Relaxed crystal structures

Y2Zn16Al (R3m), relaxed in r2SCAN:
{"group": "R3m", "cell": {"a": 8.877, "c": 12.961}, "sites": [["Y", "3a", 0, 0, 0], ["Y", "3a", 0, 0, 0.329], ["Zn", "3a", 0, 0, 0.5631], ["Zn", "9b", 0.1621, 0.8379, 0.1515], ["Zn", "9b", 0.1654, 0.8346, 0.4978], ["Zn", "9b", 0.1711, 0.8289, 0.8446], ["Zn", "18c", 0.0362, 0.3695, 0.331], ["Al", "3a", 0, 0, 0.7613]]}

Co8ZnAl7 (Pm-3m), relaxed in r2SCAN:
{"group": "Pm-3m", "cell": {"a": 5.669}, "sites": [["Zn", "1a", 0, 0, 0], ["Al", "1b", 0.5, 0.5, 0.5], ["Al", "3c", 0, 0.5, 0.5], ["Al", "3d", 0.5, 0, 0], ["Co", "8g", 0.251, 0.251, 0.251]]}

Ti6ZnAl (P-6m2), relaxed in r2SCAN:
{"group": "P-6m2", "cell": {"a": 5.715, "c": 4.654}, "sites": [["Al", "1c", "1/3", "2/3", 0], ["Zn", "1f", "2/3", "1/3", 0.5], ["Ti", "3j", 0.8305, 0.1695, 0], ["Ti", "3k", 0.1711, 0.8289, 0.5]]}

Zr12ZnAl3 (Im-3m), relaxed in r2SCAN:
{"group": "Im-3m", "cell": {"a": 8.733}, "sites": [["Zn", "2a", 0, 0, 0], ["Al", "6b", 0, 0.5, 0.5], ["Zr", "24h", 0, 0.2504, 0.2504]]}

Nb10ZnAl4 (P42/mnm), relaxed in r2SCAN:
{"group": "P4_2/mnm", "cell": {"a": 9.921, "c": 5.166}, "sites": [["Zn", "2a", 0, 0, 0], ["Nb", "4f", 0.3969, 0.3969, 0], ["Nb", "8i", 0.4651, 0.1283, 0], ["Al", "8i", 0.7414, 0.0659, 0], ["Nb", "8j", 0.1819, 0.1819, 0.2534]]}

Zr8ZnAl5 (Cmmm), relaxed in r2SCAN:
{"group": "Cmmm", "cell": {"a": 5.429, "b": 9.369, "c": 10.762}, "sites": [["Zn", "2b", 0.5, 0, 0], ["Al", "2c", 0.5, 0, 0.5], ["Al", "4e", 0.25, 0.25, 0], ["Al", "4f", 0.25, 0.25, 0.5], ["Zr", "4k", 0, 0, 0.1284], ["Zr", "4k", 0, 0, 0.3697], ["Zr", "8n", 0, 0.3332, 0.249]]}

Nb10ZnAl4 (P2/m), relaxed in r2SCAN:
{"group": "P2/m", "cell": {"a": 5.131, "b": 5.158, "c": 9.947, "beta": 104.61}, "sites": [["Nb", "4o", 0.6355, 0.2595, 0.2703], ["Nb", "2n", 0.2148, 0.5, 0.4302], ["Nb", "2n", 0.0711, 0.5, 0.1411], ["Nb", "2m", 0.2485, 0, -0.0014], ["Al", "2m", 0.1285, 0, 0.2597], ["Al", "1e", 0.5, 0.5, 0], ["Al", "1g", 0.5, 0, 0.5], ["Zn", "1c", 0, 0, 0.5]]}

Nb10ZnAl4 (P2/m), relaxed in r2SCAN:
{"group": "P2/m", "cell": {"a": 9.93, "b": 5.162, "c": 9.932, "beta": 89.97}, "sites": [["Al", "1a", 0, 0, 0], ["Al", "1h", 0.5, 0.5, 0.5], ["Zn", "2m", 0.7435, 0, 0.0679], ["Al", "2m", 0.0677, 0, 0.7404], ["Al", "2n", 0.4331, 0.5, 0.2383], ["Al", "2n", 0.239, 0.5, 0.4333], ["Nb", "2m", 0.3964, 0, 0.3947], ["Nb", "2n", 0.1024, 0.5, 0.8968], ["Nb", "2m", 0.4655, 0, 0.1268], ["Nb", "2m", 0.1276, 0, 0.4654], ["Nb", "2n", 0.3703, 0.5, 0.9643], ["Nb", "2n", 0.9649, 0.5, 0.3714], ["Nb", "4o", 0.1819, 0.253, 0.1814], ["Nb", "4o", 0.3191, 0.2475, 0.6822]]}

Nb10ZnAl4 (I4/m), relaxed in r2SCAN:
{"group": "I4/m", "cell": {"a": 7.744, "c": 8.665}, "sites": [["Zn", "2a", 0, 0, 0], ["Al", "8h", 0.198, 0.4013, 0], ["Nb", "4e", 0, 0, 0.3393], ["Nb", "16i", 0.2013, 0.3998, 0.3354]]}
